Relaxed structures: P4/mmm BaNb7O9(001) on Fm-3m Cu(111)

5 cells of BaNb7O9(001) on 15 of Cu(111), with [2-10] along [3-41]; the film is strained by −1.1% and −4.8% in the plane and +1.9% along its normal. The learned potential PET-MAD placed the film on the substrate, for up to three pairs of terminations. DFT then relaxed up to 6 Å on each side of the interface, with the rest of the substrate held and the rest of the film rigid, and the same atoms of each slab alone.

The interface (5 Ba, 90 Cu, 35 Nb and 45 O atoms), relaxed in r2SCAN+rVV10:
175
Lattice="-2.5239 8.7432 0 -8.8338 -2.1858 0 0 0 38.4" pbc="T T F"
Cu -7.571 -1.462 7.586
Cu -8.833 0.724 7.586
Cu -6.309 0.724 7.586
Cu -3.785 0.724 7.586
Cu -1.261 0.724 7.586
Cu -10.095 2.909 7.586
Cu -7.571 2.909 7.586
Cu -5.047 2.909 7.586
Cu -2.523 2.909 7.586
Cu -8.833 5.095 7.586
Cu -6.309 5.095 7.586
Cu -3.785 5.095 7.586
Cu -7.571 7.281 7.586
Cu -5.047 7.281 7.586
Cu -2.523 7.281 7.586
Cu -8.834 -0.734 9.614
Cu -6.31 -0.734 9.614
Cu -3.786 -0.734 9.614
Cu -7.572 1.452 9.614
Cu -5.048 1.452 9.614
Cu -2.524 1.452 9.614
Cu -8.834 3.638 9.614
Cu -6.31 3.638 9.614
Cu -3.786 3.638 9.614
Cu -1.262 3.638 9.614
Cu -10.096 5.823 9.614
Cu -7.572 5.824 9.614
Cu -5.048 5.824 9.614
Cu -2.524 5.824 9.614
Cu -3.786 8.009 9.614
Cu -8.829 -2.184 11.646
Cu -7.567 0.002 11.646
Cu -5.043 0.002 11.646
Cu -2.519 0.002 11.646
Cu -8.829 2.188 11.646
Cu -6.305 2.188 11.646
Cu -3.781 2.188 11.646
Cu -1.257 2.188 11.646
Cu -10.091 4.374 11.646
Cu -7.567 4.374 11.646
Cu -5.043 4.374 11.646
Cu -2.519 4.374 11.646
Cu -8.829 6.559 11.646
Cu -6.305 6.559 11.646
Cu -3.781 6.559 11.646
Cu -7.562 -1.448 13.71
Cu -8.823 0.729 13.695
Cu -6.298 0.726 13.72
Cu -3.772 0.734 13.7
Cu -1.252 0.734 13.72
Cu -10.091 2.91 13.696
Cu -7.559 2.909 13.698
Cu -5.04 2.91 13.697
Cu -2.509 2.91 13.71
Cu -8.828 5.099 13.692
Cu -6.306 5.099 13.689
Cu -3.778 5.096 13.691
Cu -7.565 7.295 13.708
Cu -5.043 7.289 13.703
Cu -2.517 7.29 13.688
Cu -8.816 3.628 15.718
Cu -6.293 3.64 15.744
Cu -3.777 3.629 15.727
Cu -10.079 5.828 15.727
Cu -7.558 5.827 15.723
Cu -5.028 5.815 15.72
Cu -2.511 5.831 15.729
Cu -3.769 8.005 15.742
Cu -8.811 -0.711 15.766
Cu -6.292 -0.731 15.796
Cu -3.769 -0.712 15.753
Cu -7.561 1.445 15.752
Cu -5.016 1.446 15.753
Cu -2.504 1.452 15.789
Cu -1.238 3.634 15.751
Cu -8.803 -2.179 17.747
Cu -6.285 2.152 17.748
Cu -10.058 4.355 17.748
Cu -2.52 4.35 17.732
Cu -6.271 6.554 17.722
Cu -2.479 -0.028 17.832
Cu -8.813 2.193 17.788
Cu -3.779 2.193 17.82
Cu -7.56 4.359 17.757
Cu -5.029 4.368 17.783
Cu -8.802 6.523 17.792
Cu -3.755 6.537 17.78
Cu -7.549 -0.008 17.881
Cu -5.008 -0.016 17.867
Cu -1.242 2.181 17.854
O -1.832 -0.419 20.424
O -4.723 -0.218 20.414
O -7.614 0.002 20.416
Nb -0.293 0.868 20.377
Nb -6.104 1.323 20.373
O -1.674 2.412 20.418
O -4.57 2.613 20.428
O -7.497 2.843 20.439
Nb -3.069 3.94 20.381
Nb -8.879 4.374 20.401
O -1.556 5.249 20.445
O -4.461 5.467 20.427
O -7.371 5.688 20.441
O -10.264 5.904 20.439
Nb -5.854 6.992 20.376
Nb -4.719 -0.213 22.447
Nb -1.678 2.403 22.447
Nb -1.818 -0.437 22.485
Nb -7.616 0.003 22.484
Nb -4.582 2.627 22.487
Nb -7.489 2.845 22.461
Nb -1.559 5.247 22.497
Nb -4.462 5.467 22.453
Nb -7.364 5.687 22.495
Nb -10.271 5.907 22.46
O -6.229 -1.526 22.64
O -3.2 1.096 22.637
O -9.003 1.532 22.642
O -5.975 4.156 22.64
O -2.949 6.779 22.64
Nb -0.3 0.879 24.648
O -1.813 -0.434 24.665
O -4.714 -0.215 24.662
O -7.617 0.002 24.664
Nb -6.101 1.312 24.652
O -1.688 2.406 24.663
O -4.587 2.624 24.666
O -7.49 2.845 24.669
Nb -3.075 3.936 24.655
Nb -8.879 4.375 24.657
O -1.56 5.248 24.671
O -4.463 5.468 24.666
O -7.365 5.687 24.67
O -10.27 5.904 24.668
Nb -5.85 6.999 24.651
O -6.232 -1.528 26.725
O -3.204 1.095 26.725
O -9.009 1.532 26.725
O -5.98 4.155 26.725
O -2.951 6.778 26.725
Nb -1.812 -0.431 26.81
Nb -4.715 -0.219 26.813
Nb -7.617 0.006 26.81
Nb -1.686 2.404 26.813
Nb -4.588 2.629 26.81
Nb -7.491 2.841 26.813
Nb -1.559 5.252 26.81
Nb -4.463 5.464 26.813
Nb -7.364 5.689 26.81
Nb -10.268 5.901 26.813
Nb -0.301 0.882 28.847
Nb -6.106 1.319 28.847
Nb -3.077 3.942 28.847
Nb -8.882 4.379 28.847
Nb -5.853 7.002 28.847
O -1.818 -0.428 28.94
O -4.715 -0.21 28.938
O -7.623 0.009 28.94
O -1.686 2.413 28.938
O -4.594 2.632 28.94
O -7.491 2.85 28.938
O -1.565 5.255 28.94
O -4.463 5.473 28.938
O -7.37 5.692 28.94
O -10.268 5.91 28.938
Ba -6.226 -1.52 30.876
O -0.308 0.878 30.941
Ba -3.197 1.103 30.876
O -6.114 1.315 30.941
Ba -9.002 1.54 30.876
O -3.085 3.938 30.941
Ba -5.973 4.163 30.876
O -8.89 4.375 30.941
Ba -2.944 6.786 30.876
O -5.861 6.998 30.941

The strained slab of P4/mmm BaNb7O9(001) alone (5 Ba, 35 Nb and 45 O atoms), relaxed in r2SCAN+rVV10:
85
Lattice="-2.5239 8.7432 0 -8.8338 -2.1858 0 0 0 24" pbc="T T F"
O -1.814 -0.44 6.752
O -4.716 -0.221 6.752
O -7.619 -0.003 6.752
Nb -0.299 0.872 6.849
Nb -6.104 1.309 6.849
O -1.687 2.402 6.752
O -4.59 2.62 6.752
O -7.492 2.839 6.752
Nb -3.076 3.932 6.849
Nb -8.881 4.369 6.849
O -1.561 5.243 6.752
O -4.463 5.462 6.752
O -7.366 5.681 6.752
O -10.268 5.899 6.752
Nb -5.852 6.992 6.849
Nb -1.813 -0.44 8.83
Nb -4.716 -0.221 8.787
Nb -7.619 -0.003 8.83
Nb -1.687 2.401 8.787
Nb -4.59 2.62 8.83
Nb -7.492 2.839 8.787
Nb -1.561 5.243 8.83
Nb -4.464 5.462 8.787
Nb -7.366 5.681 8.83
Nb -10.269 5.899 8.787
O -6.23 -1.533 8.993
O -3.202 1.09 8.993
O -9.007 1.528 8.993
O -5.978 4.151 8.993
O -2.949 6.773 8.993
O -1.814 -0.44 11.004
O -4.717 -0.221 11.004
O -7.619 -0.003 11.004
Nb -0.299 0.872 11.014
Nb -6.104 1.309 11.015
O -1.688 2.402 11.004
O -4.59 2.62 11.004
O -7.493 2.839 11.004
Nb -3.076 3.932 11.016
Nb -8.881 4.369 11.015
O -1.561 5.243 11.004
O -4.464 5.462 11.004
O -7.366 5.68 11.004
O -10.269 5.899 11.004
Nb -5.852 6.992 11.015
O -6.234 -1.533 13.068
O -3.205 1.09 13.068
O -9.011 1.527 13.068
O -5.982 4.15 13.068
O -2.953 6.773 13.068
Nb -1.813 -0.436 13.153
Nb -4.717 -0.224 13.156
Nb -7.618 0.001 13.153
Nb -1.688 2.399 13.156
Nb -4.59 2.624 13.153
Nb -7.493 2.836 13.156
Nb -1.561 5.247 13.153
Nb -4.464 5.459 13.156
Nb -7.366 5.684 13.153
Nb -10.269 5.896 13.156
Nb -0.302 0.876 15.19
Nb -6.107 1.314 15.19
Nb -3.079 3.937 15.19
Nb -8.884 4.374 15.19
Nb -5.855 6.997 15.19
O -1.819 -0.433 15.283
O -4.717 -0.216 15.281
O -7.624 0.004 15.283
O -1.688 2.407 15.281
O -4.596 2.627 15.283
O -7.493 2.844 15.281
O -1.567 5.25 15.283
O -4.464 5.468 15.281
O -7.372 5.687 15.283
O -10.269 5.905 15.281
Ba -6.227 -1.526 17.219
Ba -3.199 1.097 17.219
Ba -9.004 1.535 17.219
Ba -5.975 4.157 17.219
Ba -2.946 6.78 17.219
O -0.31 0.873 17.284
O -6.115 1.31 17.284
O -3.087 3.933 17.284
O -8.892 4.37 17.284
O -5.863 6.993 17.284

The interface (5 Ba, 90 Cu, 35 Nb and 45 O atoms), relaxed in r2SCAN+rVV10:
175
Lattice="-2.5239 8.7432 0 -8.8338 -2.1858 0 0 0 38.4" pbc="T T F"
Cu -7.571 -1.462 7.202
Cu -8.833 0.724 7.202
Cu -6.309 0.724 7.202
Cu -3.785 0.724 7.202
Cu -1.261 0.724 7.202
Cu -10.095 2.909 7.202
Cu -7.571 2.909 7.202
Cu -5.047 2.909 7.202
Cu -2.523 2.909 7.202
Cu -8.833 5.095 7.202
Cu -6.309 5.095 7.202
Cu -3.785 5.095 7.202
Cu -7.571 7.281 7.202
Cu -5.047 7.281 7.202
Cu -2.523 7.281 7.202
Cu -8.834 -0.734 9.229
Cu -6.31 -0.734 9.229
Cu -3.786 -0.734 9.229
Cu -7.572 1.452 9.229
Cu -5.048 1.452 9.229
Cu -2.524 1.452 9.229
Cu -8.834 3.638 9.229
Cu -6.31 3.638 9.229
Cu -3.786 3.638 9.229
Cu -1.262 3.638 9.229
Cu -10.096 5.823 9.229
Cu -7.572 5.824 9.229
Cu -5.048 5.824 9.229
Cu -2.524 5.824 9.229
Cu -3.786 8.009 9.229
Cu -8.829 -2.184 11.262
Cu -7.567 0.002 11.262
Cu -5.043 0.002 11.262
Cu -2.519 0.002 11.262
Cu -8.829 2.188 11.262
Cu -6.305 2.188 11.262
Cu -3.781 2.188 11.262
Cu -1.257 2.188 11.262
Cu -10.091 4.374 11.262
Cu -7.567 4.374 11.262
Cu -5.043 4.374 11.262
Cu -2.519 4.374 11.262
Cu -8.829 6.559 11.262
Cu -6.305 6.559 11.262
Cu -3.781 6.559 11.262
Cu -7.567 -1.454 13.312
Cu -8.829 0.733 13.308
Cu -6.306 0.73 13.315
Cu -3.78 0.733 13.309
Cu -1.258 0.732 13.314
Cu -10.093 2.918 13.311
Cu -7.567 2.917 13.31
Cu -5.045 2.919 13.308
Cu -2.52 2.916 13.315
Cu -8.829 5.103 13.31
Cu -6.306 5.106 13.314
Cu -3.781 5.103 13.308
Cu -7.568 7.291 13.313
Cu -5.043 7.288 13.312
Cu -2.52 7.292 13.314
Cu -8.819 -0.724 15.344
Cu -3.765 -0.724 15.347
Cu -5.032 1.456 15.343
Cu -8.817 3.636 15.345
Cu -3.775 3.641 15.347
Cu -1.244 3.638 15.348
Cu -2.512 5.832 15.35
Cu -6.294 -0.74 15.36
Cu -2.505 1.45 15.359
Cu -7.557 1.455 15.351
Cu -6.293 3.644 15.351
Cu -10.071 5.828 15.352
Cu -7.564 5.83 15.354
Cu -5.024 5.821 15.351
Cu -3.777 8.008 15.358
Cu -7.543 -0.012 17.393
Cu -5.015 -0.01 17.381
Cu -2.494 -0.012 17.439
Cu -8.804 2.175 17.403
Cu -6.278 2.174 17.392
Cu -3.759 2.175 17.383
Cu -1.23 2.175 17.408
Cu -10.066 4.36 17.385
Cu -7.541 4.362 17.386
Cu -5.018 4.361 17.419
Cu -2.492 4.36 17.373
Cu -11.326 6.547 17.355
Cu -6.28 6.546 17.355
Cu -3.755 6.547 17.433
Cu -8.802 6.546 17.466
Ba -0.269 0.289 20.536
Ba -6.07 0.725 20.529
Ba -3.044 3.352 20.53
Ba -8.848 3.788 20.531
Ba -5.822 6.407 20.535
O -3.166 0.506 20.779
O -8.977 0.948 20.778
O -5.94 3.57 20.778
O -2.922 6.194 20.779
O -8.724 6.629 20.775
O -7.588 -0.583 22.74
O -4.559 2.038 22.741
O -1.529 4.663 22.741
O -7.334 5.099 22.74
O -4.306 7.722 22.742
O -4.685 -0.802 22.757
Nb -3.17 0.508 22.761
Nb -8.976 0.947 22.759
O -1.656 1.821 22.758
O -7.461 2.258 22.757
Nb -5.945 3.568 22.76
O -4.432 4.881 22.759
O -10.237 5.318 22.758
Nb -2.918 6.193 22.761
Nb -8.723 6.629 22.76
Nb -7.587 -0.583 24.845
Nb -4.559 2.04 24.847
Nb -1.529 4.662 24.847
Nb -7.335 5.1 24.845
Nb -4.306 7.723 24.847
Nb -4.685 -0.803 24.882
O -0.268 0.291 24.945
O -6.073 0.728 24.945
Nb -1.655 1.821 24.882
Nb -7.461 2.257 24.881
O -3.044 3.351 24.945
O -8.849 3.788 24.946
Nb -4.433 4.88 24.882
Nb -10.237 5.318 24.882
O -5.82 6.411 24.946
O -4.687 -0.8 27.029
O -7.587 -0.583 27.021
Nb -3.17 0.508 26.987
Nb -8.975 0.946 26.987
O -1.658 1.823 27.029
O -4.558 2.041 27.021
O -7.463 2.261 27.029
Nb -5.946 3.569 26.987
O -1.53 4.663 27.021
O -4.434 4.883 27.029
O -7.335 5.101 27.021
O -10.24 5.321 27.029
Nb -2.917 6.191 26.987
Nb -8.723 6.629 26.987
O -4.306 7.724 27.021
O -0.266 0.291 29.029
O -6.071 0.728 29.029
O -3.042 3.351 29.029
O -8.847 3.788 29.029
O -5.819 6.411 29.029
Nb -4.684 -0.8 29.23
Nb -7.581 -0.587 29.246
Nb -1.655 1.823 29.23
Nb -4.553 2.036 29.246
Nb -7.46 2.26 29.23
Nb -1.524 4.659 29.246
Nb -4.431 4.883 29.23
Nb -7.329 5.096 29.246
Nb -10.236 5.32 29.23
Nb -4.3 7.719 29.246
Nb -3.168 0.516 31.168
Nb -8.973 0.953 31.168
Nb -5.944 3.576 31.168
Nb -2.916 6.199 31.168
Nb -8.721 6.636 31.168
O -4.684 -0.798 31.31
O -7.581 -0.576 31.286
O -1.656 1.825 31.31
O -4.552 2.047 31.286
O -7.461 2.262 31.31
O -1.524 4.67 31.286
O -4.432 4.885 31.31
O -7.329 5.107 31.286
O -10.237 5.323 31.31
O -4.3 7.73 31.286

The strained slab of P4/mmm BaNb7O9(001) alone (5 Ba, 35 Nb and 45 O atoms), relaxed in r2SCAN+rVV10:
85
Lattice="-2.5239 8.7432 0 -8.8338 -2.1858 0 0 0 24" pbc="T T F"
O -3.177 0.51 6.686
O -8.983 0.948 6.686
O -5.956 3.57 6.686
O -2.927 6.193 6.686
O -8.731 6.63 6.686
Ba -0.265 0.292 6.779
Ba -6.07 0.73 6.779
Ba -3.039 3.353 6.779
Ba -8.844 3.79 6.779
Ba -5.817 6.413 6.779
O -4.687 -0.802 8.727
O -7.59 -0.582 8.715
O -1.658 1.821 8.727
O -4.561 2.041 8.714
O -7.463 2.258 8.727
O -1.532 4.664 8.715
O -4.434 4.881 8.727
O -7.337 5.101 8.715
O -10.239 5.318 8.727
O -4.309 7.724 8.715
Nb -3.173 0.51 8.787
Nb -8.978 0.947 8.787
Nb -5.949 3.571 8.787
Nb -2.921 6.193 8.787
Nb -8.726 6.631 8.787
Nb -7.592 -0.58 10.837
Nb -4.563 2.044 10.837
Nb -1.534 4.666 10.837
Nb -7.339 5.104 10.837
Nb -4.311 7.727 10.837
Nb -4.688 -0.801 10.862
Nb -1.66 1.822 10.862
Nb -7.465 2.259 10.862
Nb -4.436 4.882 10.862
Nb -10.241 5.319 10.862
O -0.27 0.293 10.952
O -6.075 0.73 10.951
O -3.047 3.353 10.952
O -8.852 3.791 10.952
O -5.823 6.413 10.952
O -4.689 -0.798 13.006
O -7.589 -0.581 12.998
Nb -3.172 0.51 12.964
Nb -8.977 0.947 12.964
O -1.66 1.825 13.006
O -4.56 2.042 12.998
O -7.465 2.262 13.006
Nb -5.948 3.57 12.964
O -1.532 4.665 12.998
O -4.437 4.885 13.006
O -7.337 5.102 12.998
O -10.242 5.322 13.006
Nb -2.92 6.193 12.964
Nb -8.725 6.63 12.964
O -4.308 7.725 12.998
O -0.268 0.292 15.006
O -6.073 0.729 15.006
O -3.044 3.352 15.006
O -8.849 3.789 15.006
O -5.821 6.412 15.006
Nb -4.686 -0.799 15.207
Nb -7.583 -0.586 15.223
Nb -1.657 1.824 15.207
Nb -4.555 2.037 15.223
Nb -7.462 2.261 15.207
Nb -1.526 4.66 15.223
Nb -4.433 4.884 15.207
Nb -7.331 5.097 15.223
Nb -10.239 5.321 15.207
Nb -4.302 7.72 15.223
Nb -3.17 0.517 17.145
Nb -8.976 0.954 17.145
Nb -5.947 3.577 17.145
Nb -2.918 6.2 17.145
Nb -8.723 6.637 17.145
O -4.686 -0.796 17.287
O -7.583 -0.575 17.263
O -1.658 1.826 17.287
O -4.555 2.048 17.263
O -7.463 2.264 17.287
O -1.526 4.671 17.263
O -4.434 4.887 17.287
O -7.331 5.108 17.263
O -10.239 5.324 17.287
O -4.302 7.731 17.263
